Relaxed point defects in ZrMgCu2O4 (Pbcm)

Each is one defect in a periodic cell, named by the atoms that it adds and removes. Nearby atoms may have rearranged, and its site needn't be the most stable one. Unless it was free, the lattice is the bulk crystal's, which may come from another functional.

Zr in place of one O atom (Cu32Mg16O63Zr17, charge +5, atomic moments summing to 0.6 μB), loosely relaxed in r2SCAN:
128
Lattice="-12.767 0 0 -6.3835 -11.0567 0 -6.3835 0 11.401" pbc="T T T"
Zr -7.277 -6.855 0.035
Mg -15.144 -4.118 0.005
Zr -7.25 -1.375 0.017
Mg -3.925 -1.353 0
Zr -11.833 -9.674 0.065
Zr -11.797 -4.093 0.093
O -13.56 -10.575 1.047
O -10.332 -10.606 1.046
O -7.088 -10.562 1.031
O -8.777 -7.864 1.02
O -11.998 -7.753 0.973
O -13.503 -5.069 0.958
O -10.302 -5.109 1.019
O -3.978 -5.058 0.985
O -7.138 -5.001 0.999
O -8.791 -2.328 1.013
O -5.581 -2.287 0.998
O -2.326 -2.284 1.008
O -11.892 -2.236 1.014
O -5.495 -7.807 1.207
O -16.665 -10.044 1.444
Cu -14.676 -7.222 2.574
Cu -8.813 -7.893 2.843
Cu -12.097 -7.766 2.795
Cu -16.645 -5.211 2.791
Cu -13.527 -5.059 2.786
Cu -10.36 -5.112 2.844
Cu -7.233 -5.042 2.817
Cu -8.809 -2.4 2.837
Cu -15.162 -2.281 2.824
Cu -11.874 -2.274 2.845
Cu -5.616 -2.23 2.83
Cu -10.15 -0.424 2.813
Cu -10.353 -10.652 2.874
Cu -19.94 -10.581 2.865
Cu -13.547 -10.645 2.877
Cu -6.435 -7.391 2.852
Zr -16.85 -8.748 3.11
O -15.339 -7.916 4.366
O -16.816 -10.308 4.452
O -18.285 -7.95 4.499
O -12.029 -7.881 4.622
O -16.767 -5.143 4.61
O -13.574 -5.075 4.611
O -7.224 -5.082 4.639
O -15.214 -2.338 4.641
O -19.893 -10.571 4.701
O -13.591 -10.616 4.707
O -10.395 -10.629 4.699
O -8.814 -7.894 4.666
O -10.407 -5.124 4.666
O -11.968 -2.322 4.67
O -8.807 -2.334 4.66
O -5.653 -2.284 4.66
Zr -13.687 -6.934 5.608
Zr -18.263 -4.141 5.613
Zr -13.711 -1.419 5.622
Zr -11.887 -9.704 5.734
Mg -8.838 -9.701 5.714
Mg -10.403 -6.951 5.675
Mg -16.773 -6.88 5.748
Zr -7.356 -6.888 5.708
Mg -15.205 -4.173 5.661
Zr -11.892 -4.182 5.723
Mg -8.835 -4.17 5.684
Mg -16.757 -1.397 5.714
Mg -15.186 -9.714 5.75
Mg -10.371 -1.507 5.757
Zr -7.308 -1.408 5.762
Zr -18.334 -9.713 5.931
O -18.4 -6.041 6.638
O -16.732 -8.709 6.691
O -13.626 -8.738 6.68
O -12.082 -6.071 6.667
O -15.172 -6.033 6.659
O -8.826 -6.009 6.723
O -16.777 -3.255 6.672
O -13.583 -3.256 6.678
O -10.375 -3.282 6.738
O -7.179 -3.287 6.701
O -15.14 -0.467 6.732
O -11.939 -0.53 6.704
O -8.894 -0.452 6.686
O -19.958 -8.741 6.752
O -10.409 -8.739 6.77
O -5.631 -0.491 6.76
Cu -16.734 -8.72 8.536
Cu -13.541 -8.685 8.537
Cu -12.09 -6.065 8.513
Cu -18.341 -5.982 8.47
Cu -15.128 -6.018 8.504
Cu -16.734 -3.269 8.495
Cu -13.56 -3.251 8.513
Cu -7.115 -3.25 8.54
Cu -8.843 -0.417 8.526
Cu -20.035 -8.73 8.601
Cu -10.311 -8.68 8.613
Cu -8.79 -6.05 8.559
Cu -10.34 -3.2 8.556
Cu -11.933 -0.487 8.553
Cu -15.195 -0.428 8.565
Cu -5.494 -0.442 8.593
O -15.115 -5.995 10.346
O -18.266 -5.934 10.304
O -16.72 -3.283 10.322
O -16.767 -8.733 10.368
O -13.45 -8.713 10.397
O -21.569 -6 10.401
O -12.002 -5.998 10.354
O -19.85 -3.214 10.378
O -13.538 -3.197 10.35
O -10.294 -3.158 10.374
O -18.214 -0.405 10.448
O -15.202 -0.437 10.415
O -11.985 -0.427 10.389
O -8.733 -0.388 10.355
O -20.006 -8.753 10.453
O -23.026 -8.662 10.487
Zr -19.873 -6.816 11.128
Mg -16.683 -1.512 11.234
Mg -10.417 -6.8 11.313
Mg -15.146 -4.156 11.343
Zr -11.835 -4.098 11.302
Zr -7.254 -1.359 11.348
Mg -21.527 -9.742 11.363
Mg -15.157 -9.661 11.396
Zr -24.63 -9.617 11.378
Mg -16.683 -6.906 11.37

Zr in place of one O atom (Cu32Mg16O63Zr17, charge -1, atomic moments summing to 0.7 μB), loosely relaxed in r2SCAN:
128
Lattice="-12.767 0 0 -6.3835 -11.0567 0 -6.3835 0 11.401" pbc="T T T"
Mg -8.79 -9.698 0.017
Mg -10.338 -6.93 0.036
Zr -7.266 -1.391 0.031
Mg -3.989 -1.406 0.036
Zr -13.645 -6.961 0.118
Zr -18.276 -9.806 0.169
Zr -5.51 -4.144 0.255
O -16.644 -10.763 0.962
O -7.269 -10.791 0.986
O -13.533 -10.577 0.958
O -10.405 -10.589 0.979
O -11.961 -7.885 1.032
O -8.772 -7.866 0.963
O -10.42 -5.055 1.041
O -12.035 -2.354 0.978
O -8.822 -2.367 1
O -2.362 -2.37 1.007
O -5.613 -2.164 1.039
O -15.148 -7.928 1.078
O -13.554 -5.064 1.067
O -7.003 -5.391 1.235
O -4.124 -5.42 1.353
Cu -18.496 -8.447 2.448
Cu -19.718 -10.549 2.81
Cu -17.013 -10.461 2.776
Cu -10.41 -10.492 2.809
Cu -13.479 -10.413 2.791
Cu -8.708 -7.865 2.801
Cu -7.861 -4.543 2.795
Cu -5.586 -3.081 2.833
Cu -8.893 -2.362 2.828
Cu -15.021 -2.292 2.834
Cu -12.036 -2.302 2.824
Cu -15.035 -7.891 2.928
Cu -12.048 -7.897 2.891
Zr -5.538 -5.891 2.918
Cu -13.598 -5.035 2.922
Cu -10.328 -4.984 2.855
Cu -16.066 -4.404 2.866
O -18.41 -7.631 4.459
O -16.901 -5.291 4.463
O -7.063 -5.244 4.49
O -16.647 -10.636 4.609
O -13.536 -10.563 4.618
O -10.362 -10.545 4.634
O -5.616 -2.144 4.608
O -20.007 -10.619 4.659
O -12.001 -7.757 4.736
O -8.743 -7.789 4.656
O -10.311 -5.013 4.67
O -15.089 -2.286 4.662
O -12.001 -2.262 4.668
O -8.81 -2.309 4.65
O -15.085 -7.793 4.76
O -13.56 -5.039 4.763
Zr -18.245 -9.617 5.309
Zr -5.501 -4.033 5.492
Zr -7.268 -1.31 5.63
Mg -3.965 -1.32 5.607
Mg -15.181 -9.641 5.693
Zr -11.868 -9.611 5.699
Mg -8.806 -9.637 5.66
Mg -16.708 -6.886 5.735
Mg -10.338 -6.866 5.679
Zr -11.872 -4.131 5.696
Mg -10.354 -1.341 5.7
Zr -7.276 -6.895 5.832
Mg -15.121 -4.094 5.771
Mg -8.851 -4.075 5.771
Zr -13.632 -1.322 5.821
Zr -13.658 -6.891 6.072
O -19.859 -8.786 6.635
O -16.867 -8.731 6.608
O -7.161 -3.259 6.596
O -16.761 -3.196 6.593
O -11.946 -0.352 6.623
O -13.543 -8.902 6.731
O -18.369 -5.902 6.68
O -11.854 -5.903 6.734
O -8.776 -5.89 6.748
O -15.299 -5.845 6.718
O -5.597 -0.453 6.695
O -15.221 -0.403 6.702
O -8.78 -0.434 6.7
O -10.352 -8.693 6.765
O -13.518 -3.192 6.811
O -10.399 -3.153 6.791
Cu -7.159 -3.338 8.444
Cu -16.809 -3.173 8.442
Cu -19.815 -8.766 8.486
Cu -16.859 -8.753 8.45
Cu -18.445 -5.987 8.524
Cu -15.203 -0.453 8.518
Cu -8.872 -0.489 8.513
Cu -5.563 -0.532 8.522
Cu -11.937 -0.333 8.465
Cu -10.478 -8.676 8.612
Cu -13.509 -8.291 8.594
Cu -14.743 -6.197 8.565
Cu -12.289 -6.194 8.625
Cu -8.747 -5.923 8.593
Cu -10.371 -3.25 8.64
Cu -13.495 -3.366 8.653
O -19.955 -8.733 10.334
O -16.733 -8.723 10.29
O -19.958 -3.325 10.289
O -16.793 -3.219 10.286
O -15.135 -0.495 10.327
O -12.007 -0.506 10.299
O -8.884 -0.494 10.333
O -21.529 -6.006 10.44
O -18.411 -6.043 10.377
O -15.286 -5.895 10.435
O -18.356 -0.543 10.36
O -13.471 -8.923 10.481
O -23.238 -8.753 10.472
O -11.868 -5.986 10.548
O -13.534 -3.361 10.513
O -10.379 -3.335 10.501
Zr -13.684 -6.947 11.079
Zr -18.235 -9.696 11.245
Zr -7.309 -1.421 11.228
Mg -21.508 -4.177 11.345
Zr -18.269 -4.174 11.335
Mg -15.265 -4.138 11.331
Mg -16.734 -1.436 11.332
Mg -21.577 -9.716 11.36
Mg -23.062 -6.954 11.388

Zr in place of one O atom (Cu32Mg16O63Zr17, charge -3, atomic moments summing to 0.7 μB), loosely relaxed in r2SCAN:
128
Lattice="-12.767 0 0 -6.3835 -11.0567 0 -6.3835 0 11.401" pbc="T T T"
Zr -0.892 -1.355 0.001
Zr -7.231 -1.344 0.037
Zr -18.315 -9.655 0.24
Zr -7.264 -6.864 0.301
Zr -13.55 -6.845 0.263
O -11.807 -7.841 0.949
O -13.472 -10.597 1.001
O -10.396 -10.625 1.022
O -7.265 -10.644 1.04
O -8.882 -7.902 0.96
O -10.328 -5.052 0.983
O -3.965 -5.014 0.967
O -7.141 -4.854 0.97
O -13.467 -4.846 0.964
O -11.934 -2.283 0.995
O -8.781 -2.304 1.013
O -5.552 -2.271 0.989
O -2.388 -2.312 1.001
O -5.358 -7.751 1.112
O -16.589 -10.42 1.255
Cu -14.744 -7.63 2.434
Cu -13.794 -10.02 2.832
Cu -12.398 -7.63 2.825
Cu -8.594 -7.59 2.849
Cu -6.236 -7.487 2.844
Cu -13.68 -5.548 2.799
Cu -7.363 -5.428 2.824
Cu -16.584 -5.2 2.808
Cu -10.277 -5.121 2.824
Cu -15.31 -2.365 2.821
Cu -11.957 -2.359 2.821
Cu -8.877 -2.403 2.826
Cu -5.439 -2.211 2.822
Cu -10.448 -10.698 2.865
Cu -19.241 -10.16 2.875
Cu -10.438 -0.493 2.857
Zr -16.768 -8.977 3.009
O -16.645 -10.502 4.556
O -15.377 -7.961 4.56
O -18.138 -7.865 4.58
O -15.236 -2.349 4.648
O -12.009 -2.326 4.646
O -8.833 -2.324 4.645
O -20.082 -10.651 4.669
O -10.463 -10.63 4.709
O -13.56 -10.549 4.691
O -11.925 -7.9 4.717
O -8.942 -7.937 4.73
O -16.758 -5.102 4.655
O -10.387 -5.098 4.662
O -13.568 -4.943 4.665
O -7.211 -4.887 4.692
O -5.601 -2.276 4.651
Zr -13.713 -6.942 5.324
Zr -7.321 -6.898 5.373
Zr -18.397 -9.708 5.616
Zr -13.728 -1.409 5.623
Zr -7.283 -1.352 5.602
Mg -8.867 -9.697 5.724
Zr -18.277 -4.177 5.672
Mg -15.203 -4.183 5.713
Zr -11.906 -4.213 5.726
Mg -8.811 -4.15 5.742
Mg -10.368 -1.422 5.717
Mg -4.016 -1.384 5.713
Mg -15.198 -9.676 5.814
Zr -11.919 -9.656 5.818
Mg -10.366 -6.951 5.779
Mg -16.745 -6.935 5.792
O -11.972 -0.5 6.628
O -16.834 -8.821 6.694
O -19.92 -8.709 6.655
O -13.619 -8.691 6.725
O -15.112 -6.053 6.663
O -18.423 -6.032 6.651
O -12.051 -6.045 6.675
O -8.734 -6.008 6.689
O -16.769 -3.213 6.704
O -13.584 -3.229 6.707
O -10.384 -3.213 6.708
O -7.175 -3.17 6.696
O -15.197 -0.488 6.745
O -8.816 -0.479 6.695
O -5.661 -0.503 6.78
O -10.384 -8.788 6.854
Cu -16.795 -8.839 8.497
Cu -19.955 -8.579 8.547
Cu -18.512 -6.075 8.501
Cu -14.991 -6.056 8.521
Cu -12.145 -6.078 8.528
Cu -13.524 -3.206 8.52
Cu -7.122 -3.17 8.51
Cu -16.74 -3.128 8.516
Cu -10.376 -3.13 8.523
Cu -11.916 -0.495 8.477
Cu -8.845 -0.466 8.523
Cu -13.518 -8.592 8.606
Cu -8.62 -6.095 8.552
Cu -5.534 -0.452 8.623
Cu -15.24 -0.447 8.572
Cu -10.351 -8.795 8.684
O -16.704 -8.785 10.295
O -18.338 -5.997 10.348
O -19.898 -3.177 10.322
O -16.684 -3.155 10.33
O -10.315 -3.162 10.335
O -13.528 -3.149 10.333
O -11.978 -0.463 10.312
O -8.775 -0.432 10.344
O -19.97 -8.667 10.44
O -21.454 -6.051 10.426
O -15.062 -5.982 10.377
O -11.999 -6.006 10.375
O -15.164 -0.423 10.405
O -23.093 -8.757 10.516
O -13.451 -8.694 10.486
O -18.284 -0.404 10.477
Mg -16.67 -6.922 11.287
Mg -10.339 -6.86 11.323
Zr -18.211 -4.145 11.309
Mg -15.135 -4.123 11.321
Zr -11.855 -4.146 11.311
Mg -8.758 -4.132 11.349
Mg -16.697 -1.387 11.348
Mg -21.511 -9.679 11.388
Mg -15.178 -9.669 11.391
Zr -18.234 -9.642 11.352
Mg -10.338 -1.36 11.375

Zr in place of one Cu atom (Cu31Mg16O64Zr17, charge +3), loosely relaxed in r2SCAN:
128
Lattice="-12.767 0 0 -6.3835 -11.0567 0 -6.3835 0 11.401" pbc="T T T"
Mg -15.144 -9.659 0.012
Mg -8.788 -4.166 0.001
Mg -15.156 -4.143 0.001
Zr -0.882 -1.393 0.02
Zr -13.663 -6.923 0.2
O -13.512 -10.589 1.013
O -10.365 -10.603 1.005
O -7.128 -10.57 1.016
O -11.932 -7.859 1.027
O -8.738 -7.858 1.026
O -10.359 -5.102 1.014
O -7.156 -5.06 1.02
O -3.98 -5.079 1.024
O -13.539 -5.016 1.037
O -11.934 -2.328 1.012
O -8.789 -2.329 1.028
O -5.597 -2.277 1.017
O -2.378 -2.305 1.028
O -5.455 -7.826 1.167
O -15.231 -7.845 1.303
O -16.715 -10.129 1.396
Cu -13.429 -10.666 2.847
Cu -19.989 -10.601 2.846
Cu -10.381 -10.619 2.846
Zr -16.449 -8.523 2.819
Cu -11.839 -7.873 2.846
Cu -16.797 -5.073 2.844
Cu -10.379 -5.107 2.848
Cu -13.498 -4.905 2.849
Cu -15.148 -2.299 2.849
Cu -10.33 -0.44 2.843
Cu -8.743 -7.854 2.854
Cu -6.194 -7.431 2.862
Cu -7.181 -5.072 2.851
Cu -11.899 -2.353 2.851
Cu -8.844 -2.359 2.851
Cu -5.589 -2.222 2.85
O -16.75 -10.103 4.273
O -15.256 -7.834 4.377
O -18.297 -7.793 4.589
O -19.916 -10.566 4.677
O -13.534 -10.584 4.679
O -10.378 -10.599 4.686
O -11.953 -7.848 4.664
O -8.756 -7.848 4.682
O -16.761 -5.077 4.665
O -10.379 -5.096 4.681
O -7.179 -5.056 4.682
O -13.558 -5.009 4.661
O -15.162 -2.302 4.671
O -11.951 -2.324 4.689
O -8.801 -2.319 4.674
O -5.617 -2.262 4.683
Zr -13.691 -6.918 5.49
Mg -8.792 -9.674 5.702
Zr -18.26 -9.647 5.722
Mg -15.17 -9.647 5.667
Mg -10.357 -6.919 5.706
Mg -8.807 -4.162 5.699
Zr -18.247 -4.11 5.695
Mg -15.178 -4.139 5.7
Mg -16.724 -1.361 5.708
Zr -13.665 -1.384 5.678
Zr -7.288 -1.362 5.721
Zr -11.852 -9.667 5.765
Mg -16.755 -6.855 5.752
Zr -7.302 -6.877 5.757
Zr -11.877 -4.198 5.765
Mg -10.347 -1.523 5.792
O -13.606 -8.703 6.646
O -11.876 -0.45 6.634
O -8.873 -0.395 6.648
O -19.873 -8.744 6.734
O -16.718 -8.708 6.672
O -12.058 -6.061 6.686
O -18.369 -5.98 6.729
O -15.125 -6.03 6.658
O -16.734 -3.193 6.702
O -13.548 -3.215 6.726
O -7.181 -3.225 6.708
O -10.335 -8.725 6.754
O -8.793 -5.977 6.761
O -10.349 -3.272 6.764
O -5.617 -0.466 6.769
O -15.123 -0.432 6.756
Cu -16.69 -8.726 8.512
Cu -13.54 -8.67 8.505
Cu -12.076 -6.063 8.531
Cu -15.096 -6.032 8.5
Cu -7.152 -3.255 8.54
Cu -16.735 -3.216 8.519
Cu -11.871 -0.462 8.492
Cu -8.843 -0.389 8.504
Cu -19.93 -8.687 8.591
Cu -10.322 -8.72 8.584
Cu -18.455 -6.041 8.573
Cu -8.72 -6.02 8.6
Cu -13.538 -3.255 8.556
Cu -10.345 -3.216 8.581
Cu -5.482 -0.46 8.606
Cu -15.219 -0.396 8.594
O -16.69 -8.729 10.343
O -15.146 -5.99 10.345
O -16.714 -3.279 10.337
O -11.985 -0.479 10.331
O -8.721 -0.437 10.342
O -23.083 -8.711 10.424
O -19.97 -8.71 10.446
O -13.46 -8.737 10.368
O -18.419 -6.064 10.416
O -21.487 -6.032 10.442
O -11.969 -6.002 10.378
O -19.911 -3.22 10.372
O -13.55 -3.232 10.389
O -10.326 -3.199 10.398
O -15.231 -0.41 10.449
O -18.241 -0.457 10.464
Zr -18.216 -9.672 11.316
Mg -10.347 -6.86 11.342
Zr -18.243 -4.198 11.338
Mg -16.711 -1.528 11.307
Zr -24.625 -9.656 11.364
Mg -15.154 -9.679 11.398
Mg -16.722 -6.927 11.396
Zr -13.668 -6.882 11.361
Zr -11.848 -4.116 11.386
Zr -13.651 -1.373 11.396
Mg -10.325 -1.369 11.393

Zr in place of one Cu atom (Cu31Mg16O64Zr17, charge +2, atomic moments summing to 0.7 μB), loosely relaxed in r2SCAN:
128
Lattice="-12.767 0 0 -6.3835 -11.0567 0 -6.3835 0 11.401" pbc="T T T"
Mg -8.786 -9.666 0.004
Mg -2.408 -4.14 0.008
Zr -0.895 -1.375 0.012
Zr -13.658 -6.905 0.124
O -13.524 -10.589 0.997
O -10.364 -10.608 1.014
O -7.14 -10.57 1.022
O -11.953 -7.842 1.027
O -8.775 -7.843 1.021
O -5.615 -7.768 1.013
O -10.374 -5.08 1.013
O -3.99 -5.079 1.022
O -13.54 -5.019 1.028
O -7.176 -5.048 1.011
O -11.955 -2.311 1.016
O -8.8 -2.299 1.025
O -5.603 -2.27 1.016
O -2.385 -2.306 1.028
O -15.174 -7.886 1.198
O -16.696 -10.264 1.283
Cu -19.952 -10.599 2.849
Cu -10.355 -10.629 2.847
Zr -15.913 -8.858 2.846
Cu -11.867 -7.844 2.849
Cu -16.838 -5.055 2.845
Cu -10.397 -5.094 2.844
Cu -7.146 -5.1 2.847
Cu -13.47 -4.925 2.847
Cu -11.953 -2.377 2.85
Cu -15.159 -2.306 2.85
Cu -8.862 -2.307 2.849
Cu -5.565 -2.27 2.848
Cu -10.498 -0.419 2.841
Cu -13.567 -10.581 2.851
Cu -8.764 -7.837 2.853
Cu -18.482 -7.618 2.852
O -16.696 -10.266 4.406
O -15.173 -7.892 4.499
O -19.913 -10.572 4.677
O -13.526 -10.591 4.705
O -10.366 -10.608 4.681
O -18.389 -7.765 4.691
O -11.956 -7.841 4.671
O -8.77 -7.838 4.685
O -16.751 -5.086 4.667
O -10.376 -5.08 4.676
O -7.183 -5.056 4.683
O -13.544 -5.021 4.665
O -15.155 -2.307 4.672
O -11.959 -2.308 4.684
O -8.799 -2.299 4.672
O -5.608 -2.265 4.68
Zr -13.662 -6.902 5.577
Zr -11.839 -9.675 5.744
Mg -8.792 -9.666 5.693
Zr -18.266 -9.625 5.706
Mg -16.76 -6.872 5.725
Mg -10.353 -6.913 5.698
Zr -18.248 -4.128 5.679
Mg -15.179 -4.142 5.692
Mg -8.802 -4.145 5.696
Mg -16.725 -1.371 5.703
Zr -13.67 -1.375 5.694
Zr -7.273 -1.375 5.718
Mg -15.148 -9.665 5.799
Zr -7.313 -6.88 5.752
Zr -11.858 -4.17 5.754
Mg -10.341 -1.459 5.764
O -11.897 -0.443 6.646
O -19.906 -8.761 6.732
O -16.724 -8.71 6.696
O -13.564 -8.715 6.688
O -10.337 -8.724 6.743
O -18.371 -5.967 6.735
O -15.144 -6.014 6.672
O -12.025 -6.037 6.695
O -16.74 -3.199 6.699
O -13.547 -3.219 6.719
O -7.174 -3.23 6.712
O -15.143 -0.429 6.739
O -8.838 -0.424 6.694
O -8.817 -5.953 6.759
O -10.348 -3.23 6.753
O -5.599 -0.47 6.762
Cu -16.716 -8.72 8.53
Cu -13.542 -8.706 8.528
Cu -15.148 -5.994 8.511
Cu -12.045 -6.01 8.531
Cu -7.153 -3.256 8.544
Cu -16.745 -3.198 8.519
Cu -11.889 -0.452 8.498
Cu -8.837 -0.411 8.535
Cu -19.924 -8.713 8.57
Cu -10.335 -8.717 8.569
Cu -18.425 -6.007 8.568
Cu -8.771 -5.988 8.592
Cu -13.539 -3.257 8.55
Cu -10.352 -3.203 8.575
Cu -5.499 -0.461 8.599
Cu -15.22 -0.411 8.568
O -15.186 -5.96 10.345
O -16.727 -3.227 10.342
O -11.982 -0.469 10.336
O -13.522 -8.754 10.366
O -23.103 -8.707 10.402
O -19.947 -8.715 10.409
O -16.716 -8.726 10.356
O -21.523 -6.013 10.432
O -18.406 -6.038 10.404
O -11.99 -5.971 10.364
O -19.927 -3.214 10.377
O -13.559 -3.224 10.382
O -10.342 -3.195 10.395
O -15.215 -0.424 10.41
O -8.752 -0.43 10.365
O -18.277 -0.444 10.451
Mg -21.53 -9.663 11.3
Zr -18.24 -4.167 11.336
Mg -16.723 -1.459 11.334
Zr -18.223 -9.674 11.352
Zr -24.652 -9.622 11.379
Mg -16.733 -6.914 11.397
Zr -13.692 -6.884 11.375
Mg -10.375 -6.871 11.377
Mg -15.183 -4.143 11.397
Zr -11.862 -4.123 11.393
Zr -13.651 -1.375 11.394
Mg -10.339 -1.372 11.397

Zr in place of one Mg atom (Cu32Mg15O64Zr17, charge +2), loosely relaxed in r2SCAN:
128
Lattice="-12.767 0 0 -6.3835 -11.0567 0 -6.3835 0 11.401" pbc="T T T"
Zr -11.797 -9.674 -0.001
Mg -8.807 -9.673 -0.001
Zr -5.658 -9.673 0.005
Mg -10.34 -6.9 0.005
Mg -3.997 -6.871 0.009
Zr -11.827 -4.12 0.045
Mg -2.416 -4.137 0.004
Zr -7.214 -1.483 0.039
Zr -7.315 -6.877 0.063
O -16.773 -10.6 1.017
O -13.568 -10.592 1.024
O -10.362 -10.629 1.026
O -7.198 -10.608 1.018
O -8.804 -7.872 1.03
O -15.159 -7.836 1.02
O -12.004 -7.832 1.008
O -5.587 -7.835 1.013
O -10.346 -5.095 1.032
O -3.974 -5.082 1.02
O -13.55 -5.04 1.026
O -7.153 -5.022 1.014
O -11.995 -2.266 1.009
O -8.8 -2.299 1.014
O -5.577 -2.312 1.019
O -2.392 -2.316 1.014
Cu -12.007 -7.816 2.847
Cu -7.153 -5.037 2.85
Cu -15.173 -2.33 2.844
Cu -11.996 -2.28 2.846
Cu -8.79 -2.311 2.848
Cu -19.954 -10.588 2.855
Cu -16.75 -10.619 2.864
Cu -13.565 -10.579 2.87
Cu -10.355 -10.639 2.856
Cu -15.154 -7.859 2.866
Cu -8.783 -7.866 2.857
Cu -18.375 -7.813 2.851
Cu -16.74 -5.088 2.851
Cu -10.361 -5.097 2.859
Cu -13.539 -5.032 2.863
Cu -5.59 -2.292 2.858
O -19.93 -10.581 4.681
O -16.75 -10.614 4.679
O -13.554 -10.588 4.691
O -10.358 -10.621 4.674
O -8.794 -7.855 4.676
O -18.368 -7.824 4.679
O -15.165 -7.848 4.682
O -11.989 -7.819 4.678
O -16.744 -5.09 4.671
O -13.551 -5.06 4.688
O -10.358 -5.089 4.679
O -7.167 -5.051 4.677
O -15.176 -2.325 4.668
O -11.98 -2.291 4.675
O -8.782 -2.317 4.67
O -5.605 -2.289 4.686
Zr -18.245 -9.673 5.714
Mg -15.181 -9.673 5.705
Zr -11.861 -9.676 5.683
Mg -8.797 -9.675 5.694
Mg -16.74 -6.907 5.699
Zr -13.672 -6.903 5.725
Mg -10.353 -6.908 5.7
Zr -7.293 -6.902 5.684
Zr -18.238 -4.145 5.696
Mg -15.182 -4.146 5.699
Zr -11.857 -4.147 5.697
Mg -8.795 -4.145 5.7
Mg -16.74 -1.383 5.701
Zr -13.673 -1.385 5.68
Mg -10.354 -1.382 5.7
Zr -7.293 -1.387 5.721
O -19.937 -8.759 6.71
O -13.546 -8.768 6.72
O -16.743 -8.726 6.726
O -10.367 -8.734 6.721
O -18.371 -5.999 6.715
O -15.179 -5.964 6.733
O -11.979 -5.999 6.725
O -8.784 -5.972 6.732
O -16.745 -3.202 6.726
O -13.551 -3.232 6.711
O -10.36 -3.202 6.719
O -7.167 -3.241 6.722
O -11.989 -0.471 6.724
O -5.6 -0.466 6.724
O -15.168 -0.441 6.719
O -8.797 -0.435 6.725
Cu -19.942 -8.771 8.53
Cu -13.566 -8.763 8.546
Cu -16.742 -8.711 8.544
Cu -10.369 -8.733 8.536
Cu -18.355 -5.994 8.543
Cu -13.54 -3.263 8.537
Cu -7.154 -3.257 8.549
Cu -16.742 -3.204 8.547
Cu -10.366 -3.196 8.538
Cu -15.163 -0.429 8.535
Cu -8.79 -0.422 8.544
Cu -15.174 -5.957 8.556
Cu -11.997 -6.006 8.553
Cu -8.79 -5.975 8.554
Cu -12.002 -0.469 8.554
Cu -5.603 -0.473 8.552
O -23.159 -8.747 10.383
O -19.947 -8.75 10.376
O -16.744 -8.718 10.375
O -13.578 -8.739 10.383
O -21.563 -5.993 10.388
O -18.345 -5.98 10.383
O -15.158 -5.972 10.386
O -11.994 -6.024 10.39
O -19.919 -3.268 10.384
O -16.739 -3.208 10.377
O -13.549 -3.244 10.375
O -10.345 -3.195 10.366
O -18.353 -0.453 10.39
O -15.156 -0.458 10.38
O -12.005 -0.461 10.393
O -8.803 -0.417 10.371
Zr -7.316 -1.413 11.337
Zr -21.582 -9.674 11.395
Zr -19.981 -6.805 11.373
Mg -15.182 -4.152 11.396
Zr -11.828 -4.17 11.352
Mg -16.763 -1.42 11.391
Mg -10.34 -1.39 11.395
